Relaxed point defects in ZrNa2O3 (C2/m)

Each is one defect in a periodic cell, named by the atoms that it adds and removes. Nearby atoms may have rearranged, and its site needn't be the most stable one. Unless it was free, the lattice is the bulk crystal's, which may come from another functional.

Zr in place of one O atom (Na24O35Zr13, charge +1, atomic moments summing to 0.6 μB), loosely relaxed in r2SCAN:
72
Lattice="0 -9.7203 0 -8.4401 -4.8602 0.0221 3.8097 0 -10.8994" pbc="T T T"
Na -4.617 -9.643 -10.855
O -1.018 -9.635 -9.787
O 2.01 -7.879 -9.84
O -0.739 -6.595 -9.804
O 1.743 -4.822 -9.767
O 2.034 -1.723 -9.759
O -3.54 -7.853 -9.75
O -0.789 -3.115 -9.653
O -3.775 -4.686 -9.524
Zr -2.664 -12.697 -8.586
Na 2.513 -9.591 -8.489
Na -2.425 -6.506 -8.364
Na 0.052 -8.134 -8.258
Na 0.108 -11.188 -8.219
Na -2.762 -9.531 -8.202
Na 2.774 -6.342 -8.198
Na 0.091 -4.831 -8.198
Na 2.87 -3.306 -8.224
Na -3.856 -4.999 -7.21
O -2.005 -11.563 -6.809
O -4.734 -12.796 -6.673
O 1.177 -9.705 -6.667
O -1.692 -4.863 -6.677
O -4.471 -9.69 -6.602
O -1.961 -7.903 -6.621
O -4.819 -6.724 -6.577
O 0.854 -6.646 -6.643
O 0.846 -3.049 -6.64
Zr -3.747 -11.314 -5.492
Na -0.918 -9.714 -5.5
Zr 1.894 -8.086 -5.509
Zr -0.92 -6.491 -5.473
Na 1.895 -4.84 -5.478
Zr -0.906 -3.24 -5.505
Zr 1.879 -1.63 -5.468
Zr -3.736 -8.092 -5.425
Na -3.699 -4.814 -4.832
O -5.482 -11.512 -4.36
O 0.091 -1.783 -4.356
O -2.97 -9.728 -4.321
O -5.514 -7.905 -4.276
O 0.14 -7.91 -4.348
O -2.662 -6.667 -4.289
O -5.836 -4.844 -4.287
O -0.196 -4.829 -4.341
O -2.641 -2.974 -4.34
Na 0.936 -9.677 -2.756
Na 0.954 -6.333 -2.763
Na -4.756 -12.938 -2.668
Na -1.861 -11.245 -2.73
Na -4.654 -9.71 -2.72
Na -1.857 -8.141 -2.722
Na -4.744 -6.385 -2.679
Na 0.958 -3.267 -2.738
Na -1.726 -4.792 -2.622
O -6.662 -12.691 -1.233
O -3.758 -11.471 -1.227
O -0.683 -9.706 -1.156
O -6.392 -9.639 -1.192
O -3.833 -7.868 -1.22
O -6.665 -6.573 -1.165
O -0.979 -6.559 -1.185
O -3.537 -4.772 -1.219
O -0.987 -3.011 -1.123
Na -2.802 -9.66 -0.129
Zr -5.594 -8.067 -0.081
Zr 0.019 -8.012 -0.086
Na -5.606 -4.823 -0.114
Zr -5.581 -11.293 -0.027
Zr -8.426 -6.455 0.011
Zr -2.8 -6.413 -0.034
Zr -2.842 -3.156 -0.007

Zr in place of one O atom (Na24O35Zr13, charge +5, atomic moments summing to 0.3 μB), loosely relaxed in r2SCAN:
72
Lattice="0 -9.7203 0 -8.4401 -4.8602 0.0221 3.8097 0 -10.8994" pbc="T T T"
Na -4.618 -9.754 -10.855
Zr 1.087 -6.5 -10.888
Na 1.016 -9.766 -10.816
O 2.075 -7.944 -9.752
O -3.576 -11.554 -9.711
O -1.11 -9.744 -9.71
O -0.779 -6.67 -9.705
O -3.742 -4.906 -9.658
O 1.693 -4.901 -9.688
O -0.805 -3.183 -9.674
O 2.105 -1.871 -9.722
Zr -1.729 -4.938 -9.371
Na -5.592 -11.317 -8.09
Na 0.025 -11.291 -8.082
Na 0.035 -8.245 -8.119
Na 2.823 -0.036 -8.115
Na -2.703 -9.859 -8.031
Na -3.194 -6.788 -7.962
Na 2.701 -3.342 -8.027
Na -3.126 -12.821 -7.918
Na 0.564 -4.899 -7.719
O -1.724 -4.975 -7.43
O -1.986 -11.533 -6.555
O -4.506 -9.768 -6.565
O -2.005 -8.026 -6.59
O 0.869 -6.749 -6.55
O -4.807 -12.838 -6.504
O 1.176 -9.767 -6.518
O -4.822 -6.696 -6.502
O 0.856 -3.053 -6.506
Na -0.95 -9.76 -5.483
Zr -0.92 -6.665 -5.451
Zr -6.527 -13.003 -5.376
Zr -3.774 -11.364 -5.367
Zr -3.769 -8.182 -5.375
Na -3.75 -4.902 -5.395
Zr -0.904 -3.12 -5.37
Na -6.57 -9.758 -5.279
Zr -6.515 -6.505 -5.34
O -0.335 -4.908 -4.504
O 0.037 -7.956 -4.275
O -2.691 -6.69 -4.32
O -2.707 -3.114 -4.277
O -5.526 -11.535 -4.216
O -3.008 -9.766 -4.22
O -5.511 -7.982 -4.193
O 0.053 -1.821 -4.213
O -5.856 -4.898 -4.084
Na 0.554 -9.697 -2.973
Na -4.389 -6.564 -2.846
Na -1.863 -4.9 -2.797
Na -4.481 -3.211 -2.794
Na -1.939 -11.285 -2.71
Na -4.718 -9.792 -2.734
Na -7.47 -8.213 -2.679
Na -1.901 -8.211 -2.715
Na 0.951 -6.446 -2.739
Na -5.759 -4.953 -1.67
O -6.67 -12.787 -1.106
O -6.364 -9.757 -1.121
O -0.725 -9.741 -1.113
O -3.806 -7.964 -1.111
O -1.008 -6.658 -1.134
O -3.559 -4.9 -1.124
O -1.021 -3.11 -1.127
O -3.839 -11.564 -1.045
O -6.698 -6.785 -0.965
Zr -5.499 -8.204 -0.08
Zr -0.083 -1.616 -0.087
Zr -8.426 -12.914 0.02
Zr -5.64 -11.365 0.004
Zr -2.768 -3.284 -0.003

Zr in place of one O atom (Na24O35Zr13, charge -1, atomic moments summing to 0.7 μB), loosely relaxed in r2SCAN:
72
Lattice="0 -9.7203 0 -8.4401 -4.8602 0.0221 3.8097 0 -10.8994" pbc="T T T"
Zr 1.028 -6.493 -10.852
Zr -4.572 -13.027 -10.808
Zr -1.832 -11.235 -10.782
Na 0.984 -9.677 -10.782
Zr -4.521 -6.364 -10.767
Zr 1.08 -3.151 -10.816
Zr -1.911 -7.937 -10.748
Zr -1.979 -4.905 -10.589
O -3.596 -11.47 -9.666
O -3.699 -8.089 -9.664
O 2.021 -7.894 -9.677
O 1.72 -4.831 -9.698
O -1.073 -9.691 -9.594
O -0.738 -6.572 -9.572
O -0.84 -3.102 -9.649
O 1.956 -1.766 -9.601
Na -5.552 -11.255 -8.16
Na -2.821 -9.712 -8.16
Na -5.545 -8.202 -8.177
Na 0.066 -8.188 -8.161
Na 2.833 -0.024 -8.161
Na 0.026 -11.267 -8.141
Na -2.788 -6.486 -8.052
Na 0.055 -4.861 -8.094
Na -2.775 -3.273 -8.071
O -4.465 -9.751 -6.55
O 1.158 -9.747 -6.581
O -4.776 -12.785 -6.543
O -1.958 -11.541 -6.521
O -1.956 -7.957 -6.511
O -4.771 -6.714 -6.537
O 0.85 -6.673 -6.522
O -1.641 -4.901 -6.491
O 0.837 -3.114 -6.546
Na -0.924 -9.75 -5.481
Zr 1.896 -1.685 -5.454
Zr -6.538 -12.972 -5.41
Zr -3.729 -11.364 -5.412
Na -6.546 -9.752 -5.35
Zr -3.73 -8.13 -5.392
Zr -0.918 -6.517 -5.355
Na -3.736 -4.89 -5.435
Zr -0.925 -3.276 -5.364
O -5.509 -7.971 -4.253
O -5.795 -4.911 -4.313
O 0.12 -1.819 -4.276
O -5.494 -11.558 -4.23
O -3.009 -9.752 -4.211
O 0.135 -7.981 -4.24
O -2.707 -6.694 -4.224
O -0.182 -4.893 -4.201
O -2.697 -3.079 -4.234
Na 0.44 -9.838 -2.882
Na -4.325 -12.713 -2.691
Na -4.53 -6.645 -2.71
Na -7.506 -11.266 -2.597
Na -1.918 -11.252 -2.579
Na -4.688 -9.667 -2.572
Na -1.944 -8.182 -2.572
Na -1.88 -4.882 -2.614
Na 0.895 -3.32 -2.592
Na -5.794 -4.687 -2.261
O -6.599 -6.517 -1.279
O -1.128 -3.137 -1.191
O -6.587 -12.789 -1.097
O -6.405 -9.699 -1.111
O -0.884 -9.694 -1.132
O -1.08 -6.619 -1.145
O -3.759 -4.835 -1.124
O -3.839 -11.424 -1.028
O -3.86 -7.914 -1.047
Na -0.025 -4.854 -0.013

Zr in place of one O atom (Na24O35Zr13, charge -3, atomic moments summing to 0.7 μB), loosely relaxed in r2SCAN:
72
Lattice="0 -9.7203 0 -8.4401 -4.8602 0.0221 3.8097 0 -10.8994" pbc="T T T"
Zr -1.757 -8.076 -10.88
Zr -1.971 -11.377 -10.733
O -0.62 -3.087 -9.782
O 2.075 -1.742 -9.794
O -0.946 -9.576 -9.724
O -3.534 -7.841 -9.743
O 2.07 -7.835 -9.679
O -0.751 -6.538 -9.717
O -3.915 -4.868 -9.668
O 1.74 -4.804 -9.745
Zr -4.077 -12.094 -8.713
Na -2.022 -3.941 -8.437
Na -5.497 -8.108 -8.264
Na -0.039 -11.231 -8.181
Na 2.741 -9.777 -8.242
Na 0.115 -8.143 -8.207
Na 0.125 -4.853 -8.176
Na -2.636 -9.458 -8.145
Na -2.849 -6.44 -8.128
Na 2.301 -5.936 -7.876
O -5.023 -12.841 -6.741
O 1.094 -9.771 -6.598
O -4.619 -9.635 -6.559
O -1.987 -7.921 -6.56
O -4.785 -6.651 -6.597
O -1.59 -4.922 -6.575
O 0.889 -3.142 -6.605
O -1.743 -11.488 -6.503
O 0.776 -6.656 -6.534
Zr -3.728 -11.403 -5.721
Na -3.753 -4.873 -5.517
Zr 1.884 -1.645 -5.492
Zr -6.542 -12.958 -5.373
Na -0.908 -9.729 -5.393
Zr -3.753 -8.131 -5.377
Zr -0.954 -6.517 -5.364
Zr -0.909 -3.248 -5.405
Na -6.564 -9.711 -5.264
O -2.738 -3.136 -4.411
O -5.521 -11.519 -4.326
O -2.981 -9.732 -4.347
O 0.076 -7.969 -4.254
O -2.741 -6.633 -4.252
O -5.791 -4.884 -4.293
O 0.165 -1.847 -4.261
O -5.51 -7.911 -4.245
O -0.169 -4.902 -4.208
Na -1.878 -11.293 -2.792
Na -7.489 -11.228 -2.655
Na -4.635 -9.873 -2.682
Na -1.893 -8.226 -2.696
Na -4.664 -6.38 -2.698
Na -7.458 -4.882 -2.728
Na -1.864 -4.886 -2.706
Na -4.669 -3.26 -2.734
Na -7.452 -8.171 -2.646
O -6.587 -12.813 -1.309
O -3.696 -11.494 -1.281
O -0.763 -9.834 -1.336
O -1.103 -6.615 -1.283
O -3.809 -7.875 -1.156
O -6.607 -6.588 -1.184
O -3.53 -4.826 -1.213
O -0.939 -3.091 -1.202
O -6.332 -9.659 -1.131
Zr -8.338 -12.941 -0.151
Na -2.793 -9.698 -0.055
Zr -8.403 -6.421 -0.051
Na -5.567 -4.824 -0.129
Zr -2.786 -3.146 -0.115
Na -8.417 -9.661 0.021
Zr -2.724 -6.44 -0.006

Zr in place of one Na atom (Na23O36Zr13, charge +3), relaxed in r2SCAN:
72
Lattice="0 -9.7203 0 -8.4401 -4.8602 0.0221 3.8097 0 -10.8994" pbc="T T T"
Zr -1.848 -11.355 -10.879
Na 0.989 -9.734 -10.854
Zr 0.986 -6.539 -10.855
Na -1.832 -4.868 -10.87
Zr -1.794 -8.123 -10.847
O -3.599 -11.521 -9.739
O -1.1 -9.714 -9.701
O 2.02 -7.926 -9.728
O -0.79 -6.66 -9.707
O -3.92 -4.861 -9.721
O -0.783 -3.056 -9.743
O -3.847 -7.981 -9.501
O 1.87 -4.718 -9.509
O 2.074 -1.899 -9.546
Na -0.006 -11.229 -8.161
Na 2.857 -9.622 -8.176
Na 2.855 -6.487 -8.175
Na -2.72 -6.369 -8.166
Na 0.004 -4.919 -8.182
Na -2.753 -3.334 -8.203
Zr 2.858 -3.317 -8.176
Na -2.729 -9.78 -8.145
Na 0.03 -8.194 -8.128
O -4.598 -9.58 -6.821
O -4.802 -6.759 -6.785
O 1.117 -3.12 -6.823
O -4.748 -12.786 -6.601
O -1.936 -11.52 -6.621
O 1.193 -9.721 -6.605
O -1.946 -7.916 -6.583
O 0.874 -6.659 -6.59
O -1.624 -4.855 -6.626
Zr -3.713 -11.4 -5.473
Na -0.895 -9.728 -5.459
Zr 1.902 -8.079 -5.451
Na -3.715 -4.873 -5.476
Zr -0.932 -3.264 -5.48
Na -6.526 -9.728 -5.376
Zr -3.669 -8.083 -5.405
Zr -6.529 -6.456 -5.411
Zr -0.875 -6.494 -5.449
O -3.02 -9.726 -4.367
O -2.663 -3.066 -4.352
O 0.17 -1.844 -4.397
O -5.453 -11.51 -4.305
O -5.454 -7.885 -4.314
O 0.142 -7.926 -4.286
O -2.698 -6.644 -4.304
O -5.766 -4.878 -4.283
O -0.175 -4.837 -4.301
Na -1.885 -11.263 -2.717
Na -4.678 -9.741 -2.718
Na 0.953 -9.667 -2.725
Na -7.486 -8.179 -2.704
Na -1.829 -8.172 -2.717
Na -4.65 -6.4 -2.712
Na 0.951 -6.387 -2.724
Na -1.859 -4.879 -2.71
Na -4.704 -3.312 -2.714
O -6.679 -12.785 -1.14
O -3.837 -11.504 -1.127
O -6.361 -9.698 -1.126
O -0.77 -9.74 -1.146
O -3.874 -7.925 -1.075
O -1.084 -6.65 -1.124
O -3.516 -4.866 -1.062
O -1.084 -3.025 -1.111
O -6.707 -6.706 -1.032
Na -0.01 -4.867 -0.053
Zr -8.439 -12.941 0.023
Zr -2.871 -3.222 -0.024
Zr -0.007 -1.594 -0.018

Zr in place of one Na atom (Na23O36Zr13, charge +2, atomic moments summing to 0.7 μB), loosely relaxed in r2SCAN:
72
Lattice="0 -9.7203 0 -8.4401 -4.8602 0.0221 3.8097 0 -10.8994" pbc="T T T"
Zr -4.63 -12.939 -10.87
Na 0.998 -9.727 -10.856
Zr -1.773 -8.116 -10.876
Zr 0.96 -3.243 -10.884
Zr 1.006 -6.482 -10.846
O -3.595 -11.52 -9.738
O -1.099 -9.713 -9.708
O 2.028 -7.927 -9.734
O -0.791 -6.658 -9.715
O -3.901 -4.855 -9.724
O -0.785 -3.062 -9.733
O 1.803 -4.82 -9.616
O 2.056 -1.817 -9.617
O -3.858 -7.979 -9.506
Na -0.001 -11.231 -8.157
Na -2.739 -9.784 -8.158
Na 2.856 -9.647 -8.177
Na -2.728 -6.371 -8.169
Na 2.857 -6.448 -8.174
Na 0.012 -4.924 -8.169
Na -2.751 -3.33 -8.199
Zr 2.854 -3.302 -8.178
Na 0.029 -8.189 -8.135
O 1.129 -3.122 -6.821
O -4.529 -9.678 -6.71
O -4.783 -6.683 -6.712
O -4.755 -12.788 -6.597
O -1.935 -11.519 -6.613
O 1.175 -9.717 -6.605
O -1.942 -7.922 -6.594
O 0.869 -6.66 -6.589
O -1.625 -4.854 -6.619
Zr -3.735 -11.347 -5.483
Zr 1.907 -8.079 -5.458
Na -3.723 -4.869 -5.474
Zr -0.954 -3.256 -5.452
Na -6.538 -9.728 -5.377
Na -0.896 -9.728 -5.441
Zr -3.685 -8.101 -5.441
Zr -6.518 -6.458 -5.417
Zr -0.894 -6.499 -5.436
O 0.168 -1.846 -4.391
O -5.461 -11.511 -4.297
O -2.997 -9.723 -4.315
O -5.461 -7.903 -4.31
O 0.142 -7.925 -4.285
O -2.69 -6.652 -4.303
O -5.773 -4.876 -4.277
O -0.174 -4.845 -4.293
O -2.661 -3.067 -4.34
Na -1.929 -11.264 -2.694
Na -4.683 -9.737 -2.727
Na 0.952 -9.668 -2.725
Na -1.857 -8.181 -2.717
Na -4.61 -6.401 -2.729
Na 0.95 -6.394 -2.723
Na -1.852 -4.875 -2.701
Na -4.676 -3.322 -2.714
Na 0.954 -3.314 -2.727
O -0.762 -9.736 -1.153
O -6.677 -12.784 -1.145
O -3.847 -11.512 -1.123
O -6.362 -9.704 -1.136
O -3.875 -7.926 -1.086
O -1.075 -6.65 -1.132
O -3.539 -4.861 -1.116
O -1.075 -3.043 -1.115
O -6.703 -6.705 -1.039
Zr -5.644 -11.358 0.007
Na -5.641 -4.866 0.012
Na 0.003 -4.868 -0.05
Zr -0.019 -1.596 -0.014
